Relaxed point defects in Hf6W3Re6Mo2Zn (C2)

Each is one defect in a periodic cell, named by the atoms that it adds and removes. Nearby atoms may have rearranged, and its site needn't be the most stable one. Unless it was free, the lattice is the bulk crystal's, which may come from another functional.

One Hf vacancy (Hf23Mo8Re24W12Zn4), relaxed in r2SCAN:
71
Lattice="-9.1014 5.2706 0.0031 -9.1014 -5.2706 0.0031 -3.0416 0 13.0466" pbc="T T T"
W -9.1 -2.637 0.002
Re -11.375 -1.323 0.015
Re -6.83 -1.322 0.002
W -4.552 -0.005 0.009
Re -15.923 1.311 0.011
Re -6.827 1.306 0.02
W -9.1 2.624 0.002
Re -11.376 3.944 0.01
Hf -13.654 -2.634 1.617
Hf -18.204 -0.004 1.591
Hf -9.106 -0.002 1.623
Hf -13.653 2.63 1.616
Re -10.613 -2.641 2.184
Re -15.15 -0.006 2.18
Re -6.055 -0.008 2.195
Re -10.613 2.628 2.186
Hf -7.582 -2.638 2.714
Hf -12.131 -0.002 2.714
Hf -3.032 -0.005 2.713
Hf -7.585 2.634 2.715
W -9.848 -3.977 4.314
Re -16.716 -0.002 4.318
Mo -9.836 3.988 4.342
Re -12.17 -2.638 4.364
W -14.398 -1.341 4.356
Mo -9.837 -1.3 4.369
W -5.304 -1.337 4.368
Re -7.619 -0.001 4.378
Mo -14.395 1.34 4.365
W -9.842 1.303 4.358
Mo -5.301 1.338 4.378
Re -12.167 2.639 4.363
Hf -7.627 -2.718 6.022
Hf -12.138 -0.007 5.988
Hf -3.004 -0.007 5.998
Hf -7.63 2.706 6.023
Zn -10.626 -2.627 6.527
Zn -15.171 -0.01 6.525
Zn -6.073 -0.007 6.54
Zn -10.63 2.599 6.527
Hf -13.667 -2.65 7.069
Hf -9.094 -0.006 7.065
Hf -13.665 2.634 7.07
W -11.371 -3.956 8.704
Re -9.083 -2.611 8.711
W -15.949 -1.331 8.711
Mo -11.41 -1.284 8.692
W -6.836 -1.34 8.71
Re -13.629 0.002 8.689
Re -4.501 -0.006 8.691
Mo -15.974 1.327 8.69
W -11.409 1.287 8.705
Mo -6.847 1.341 8.696
Re -9.086 2.611 8.714
Mo -11.35 3.965 8.682
Hf -13.662 -2.641 10.345
Hf -18.205 0 10.291
Hf -13.659 2.634 10.346
Hf -9.113 -0.002 10.356
Re -10.642 -2.643 10.877
Re -15.187 -0.006 10.868
Re -6.079 -0.008 10.87
Re -10.64 2.631 10.875
Hf -7.591 -2.64 11.446
Hf -12.143 -0.003 11.447
Hf -3.025 -0.003 11.429
Hf -7.593 2.635 11.447
W -16.696 -0.006 13.049
Re -14.418 1.308 13.042
Re -5.317 1.312 13.035
Re -9.867 3.945 13.037

One W vacancy (Hf24Mo8Re24W11Zn4), relaxed in r2SCAN:
71
Lattice="-9.1014 5.2706 0.0031 -9.1014 -5.2706 0.0031 -3.0416 0 13.0466" pbc="T T T"
Re -6.913 -3.915 0.013
Re -11.287 -1.371 0.006
Re -2.279 -1.307 0.002
W -4.551 -0.005 0.003
Re -6.82 1.294 0.014
W -9.101 2.631 0.003
Hf -13.609 -2.637 1.602
Hf -18.214 0.004 1.608
Hf -9.111 -0.006 1.604
Hf -13.666 2.632 1.603
Re -10.555 -2.644 2.101
Re -15.178 0.008 2.156
Re -6.076 -0.02 2.153
Re -10.612 2.629 2.167
Hf -7.588 -2.638 2.685
Hf -12.124 -0.004 2.701
Hf -3.023 -0.004 2.701
Hf -7.574 2.632 2.699
W -9.856 -3.961 4.318
W -14.4 -1.338 4.338
Mo -9.853 -1.312 4.328
W -5.301 -1.336 4.338
Mo -14.398 1.336 4.349
W -9.848 1.293 4.345
Mo -5.294 1.338 4.346
Re -12.165 2.633 4.348
Re -12.177 -2.638 4.351
Re -16.721 -0.002 4.354
Re -7.619 -0.002 4.35
Mo -9.842 3.977 4.356
Hf -7.592 -2.64 5.974
Hf -12.139 -0.013 5.996
Hf -3.038 0.001 5.993
Hf -7.587 2.629 6
Zn -10.622 -2.644 6.526
Zn -15.172 -0.008 6.528
Zn -6.072 -0.008 6.525
Zn -10.622 2.627 6.526
Hf -13.653 -2.64 7.079
Hf -18.207 0.001 7.06
Hf -9.105 -0.013 7.057
Hf -13.658 2.629 7.052
W -11.388 -3.961 8.735
Re -9.067 -2.638 8.702
W -15.944 -1.336 8.715
Mo -11.391 -1.312 8.725
W -6.844 -1.338 8.715
Re -13.625 -0.002 8.703
Re -4.524 -0.002 8.699
Mo -15.95 1.338 8.707
W -11.397 1.293 8.708
Mo -6.846 1.336 8.703
Re -9.079 2.633 8.704
Mo -11.403 3.977 8.697
Hf -13.656 -2.638 10.367
Hf -18.222 -0.004 10.352
Hf -9.12 -0.004 10.352
Hf -13.67 2.632 10.354
Re -15.168 -0.02 10.9
Re -6.066 0.008 10.897
Re -10.633 2.629 10.886
Re -10.69 -2.644 10.952
Hf -12.133 -0.006 11.449
Hf -3.03 0.004 11.445
Hf -7.636 -2.637 11.451
Hf -7.579 2.632 11.45
Re -14.332 -3.915 13.04
Re -9.957 -1.371 13.047
W -16.694 -0.005 13.05
Re -14.425 1.294 13.039
Re -18.965 -1.307 13.05

One Mo vacancy (Hf24Mo7Re24W12Zn4), relaxed in r2SCAN:
71
Lattice="-9.1014 5.2706 0.0031 -9.1014 -5.2706 0.0031 -3.0416 0 13.0466" pbc="T T T"
Re -11.375 -3.953 0.009
Re -6.828 -3.95 0.008
W -9.113 -2.634 0.018
Re -11.369 -1.329 0.025
Re -2.27 -1.31 0.024
W -13.649 0.002 0.006
W -4.543 0.01 0.012
Re -6.828 1.313 0.022
W -9.102 2.632 0.02
Hf -13.661 -2.622 1.61
Hf -18.195 0.006 1.62
Hf -9.102 0 1.61
Hf -13.647 2.651 1.605
Re -10.582 -2.569 2.246
Re -15.163 -0.002 2.189
Re -6.071 -0.004 2.191
Re -10.601 2.611 2.204
Hf -7.575 -2.625 2.69
Hf -12.151 0.009 2.689
Hf -3.012 0.028 2.72
Hf -7.601 2.607 2.735
W -9.849 -3.914 4.31
Re -12.116 -2.582 4.313
W -5.308 -1.328 4.337
W -9.834 1.2 4.338
Re -12.154 2.625 4.347
W -14.383 -1.334 4.352
Re -16.731 0.019 4.358
Re -7.663 -0.033 4.36
Mo -14.392 1.345 4.362
Mo -5.263 1.352 4.361
Mo -9.841 3.993 4.368
Hf -7.563 -2.625 6.007
Hf -12.15 0.009 6.02
Hf -3.029 -0.001 5.995
Hf -7.604 2.591 5.967
Zn -10.624 -2.615 6.464
Zn -15.176 -0.001 6.523
Zn -6.062 -0.002 6.515
Zn -10.616 2.613 6.507
Hf -18.2 0.001 7.046
Hf -13.662 -2.638 7.061
Hf -9.098 0.001 7.062
Hf -13.651 2.639 7.059
W -11.393 -3.969 8.697
Re -9.08 -2.628 8.652
W -15.943 -1.332 8.704
Mo -11.393 -1.297 8.66
W -6.841 -1.326 8.693
Re -13.625 0.002 8.691
Re -4.523 0.007 8.693
Mo -15.954 1.348 8.684
W -11.389 1.307 8.703
Mo -6.846 1.34 8.679
Re -9.074 2.639 8.681
Mo -11.392 3.982 8.686
Hf -13.665 -2.64 10.349
Hf -18.209 0.004 10.343
Hf -9.112 -0.002 10.343
Hf -13.655 2.64 10.345
Re -10.635 -2.633 10.864
Re -15.18 -0.005 10.873
Re -6.089 -0.011 10.869
Re -10.633 2.631 10.876
Hf -7.584 -2.628 11.433
Hf -12.142 -0.002 11.442
Hf -3.035 0.006 11.445
Hf -7.592 2.637 11.443
Re -9.865 -1.322 13.035
Re -14.422 1.32 13.038
Re -9.871 3.955 13.043

One Re vacancy (Hf24Mo8Re23W12Zn4), relaxed in r2SCAN:
71
Lattice="-9.1014 5.2706 0.0031 -9.1014 -5.2706 0.0031 -3.0416 0 13.0466" pbc="T T T"
Re -11.354 -3.952 0.004
W -9.017 -2.706 0.026
Re -11.376 -1.324 0.009
W -4.564 -0.003 0.005
Re -6.824 1.311 0.01
Re -11.375 3.947 0.009
Hf -13.681 -2.597 1.581
Hf -18.215 -0.035 1.633
Hf -9.101 -0.023 1.603
Hf -13.648 2.639 1.619
Re -15.19 0.018 2.099
Re -10.592 -2.65 2.157
Re -6.067 -0.021 2.153
Re -10.619 2.627 2.165
Hf -7.583 -2.636 2.737
Hf -12.138 0.002 2.679
Hf -3.042 0.012 2.701
Hf -7.595 2.622 2.705
Re -12.175 -2.632 4.338
W -14.409 -1.336 4.331
W -5.298 -1.342 4.35
Re -16.718 -0.002 4.336
Re -7.617 -0.007 4.348
Mo -14.408 1.325 4.331
W -9.853 1.294 4.342
Mo -5.297 1.342 4.339
W -9.856 -3.974 4.359
Mo -9.85 -1.303 4.351
Re -12.171 2.63 4.35
Mo -9.849 3.97 4.358
Hf -7.585 -2.643 6.007
Hf -12.147 -0.01 5.972
Hf -3.042 -0.003 5.995
Hf -7.582 2.627 5.991
Zn -10.63 -2.631 6.533
Zn -15.166 -0.021 6.52
Zn -6.073 0 6.522
Zn -10.621 2.62 6.527
Hf -18.212 -0.004 7.049
Hf -13.649 -2.635 7.075
Hf -9.112 -0.004 7.058
Hf -13.652 2.626 7.055
W -11.386 -3.961 8.731
Re -9.08 -2.636 8.716
W -15.942 -1.334 8.711
Mo -11.393 -1.296 8.713
W -6.84 -1.334 8.702
Re -13.621 -0.006 8.714
Re -4.521 0.001 8.698
Mo -15.944 1.339 8.683
W -11.392 1.293 8.719
Mo -6.845 1.34 8.699
Re -9.077 2.638 8.702
Mo -11.401 3.975 8.69
Hf -18.212 -0.004 10.317
Hf -9.101 0.004 10.346
Hf -13.651 2.617 10.35
Hf -13.655 -2.644 10.37
Re -15.204 0.001 10.896
Re -6.074 -0.004 10.884
Re -10.627 2.644 10.897
Re -10.601 -2.678 10.955
Hf -7.578 -2.606 11.419
Hf -3.046 -0.009 11.429
Hf -7.593 2.655 11.447
Hf -12.112 -0.045 11.473
Re -9.84 -1.421 13.047
Re -18.996 -1.229 13.043
W -16.78 0.061 13.027
Re -14.444 1.304 13.035
W -12.129 2.63 13.045

One Zn vacancy (Hf24Mo8Re24W12Zn3), relaxed in r2SCAN:
71
Lattice="-9.1014 5.2706 0.0031 -9.1014 -5.2706 0.0031 -3.0416 0 13.0466" pbc="T T T"
Re -11.373 -1.334 0.013
W -13.655 -0.011 0.009
Re -15.933 1.314 0.008
Re -2.28 1.315 0.003
Re -11.376 3.946 0.011
Hf -13.654 -2.647 1.635
Hf -18.206 0 1.627
Hf -9.105 -0.015 1.618
Hf -13.654 2.63 1.603
Re -10.612 -2.65 2.204
Re -15.17 -0.012 2.181
Re -6.059 -0.009 2.183
Re -10.611 2.621 2.178
Hf -7.573 -2.636 2.703
Hf -12.135 -0.009 2.709
Hf -3.038 -0.015 2.698
Hf -7.589 2.621 2.716
W -9.838 -4.01 4.37
Re -12.189 -2.655 4.379
W -14.405 -1.347 4.358
Mo -9.842 -1.3 4.385
W -5.304 -1.346 4.357
Re -16.707 -0.019 4.361
Re -7.622 -0.009 4.36
Mo -14.396 1.332 4.362
W -9.858 1.29 4.36
Mo -5.312 1.323 4.362
Re -12.175 2.622 4.367
Mo -9.847 3.941 4.356
Hf -7.595 -2.653 5.997
Hf -12.145 -0.03 6.015
Hf -3.041 -0.015 5.959
Hf -7.595 2.608 5.998
Zn -15.166 -0.011 6.542
Zn -6.08 -0.012 6.537
W -10.648 -2.706 6.605
Zn -10.634 2.656 6.552
Hf -18.177 -0.03 7.026
Hf -13.685 -2.655 7.053
Hf -9.141 -0.052 7.073
Hf -13.625 2.677 7.106
Re -9.126 -2.691 8.735
Mo -11.421 -1.37 8.731
W -15.952 -1.347 8.722
W -6.858 -1.338 8.709
Re -13.608 -0.008 8.707
Re -4.495 0.023 8.704
Mo -15.954 1.339 8.705
W -11.401 1.323 8.713
Mo -6.849 1.337 8.708
Re -9.101 2.657 8.716
Mo -11.429 4.143 8.694
Hf -9.133 -0.012 10.344
Hf -13.64 2.668 10.326
Hf -13.677 -2.649 10.379
Hf -18.19 -0.01 10.381
Re -10.645 -2.704 10.839
Re -10.644 2.658 10.849
Re -15.181 0.001 10.871
Re -6.078 -0.006 10.866
Hf -7.589 -2.647 11.437
Hf -12.153 -0.013 11.429
Hf -3.046 -0.007 11.453
Hf -7.597 2.623 11.458
W -12.136 -2.647 13.043
Re -9.876 -1.329 13.035
W -7.599 -0.013 13.041
Re -14.414 1.301 13.043
Re -9.87 1.3 13.048
W -12.141 2.627 13.039
Re -9.867 3.935 13.045
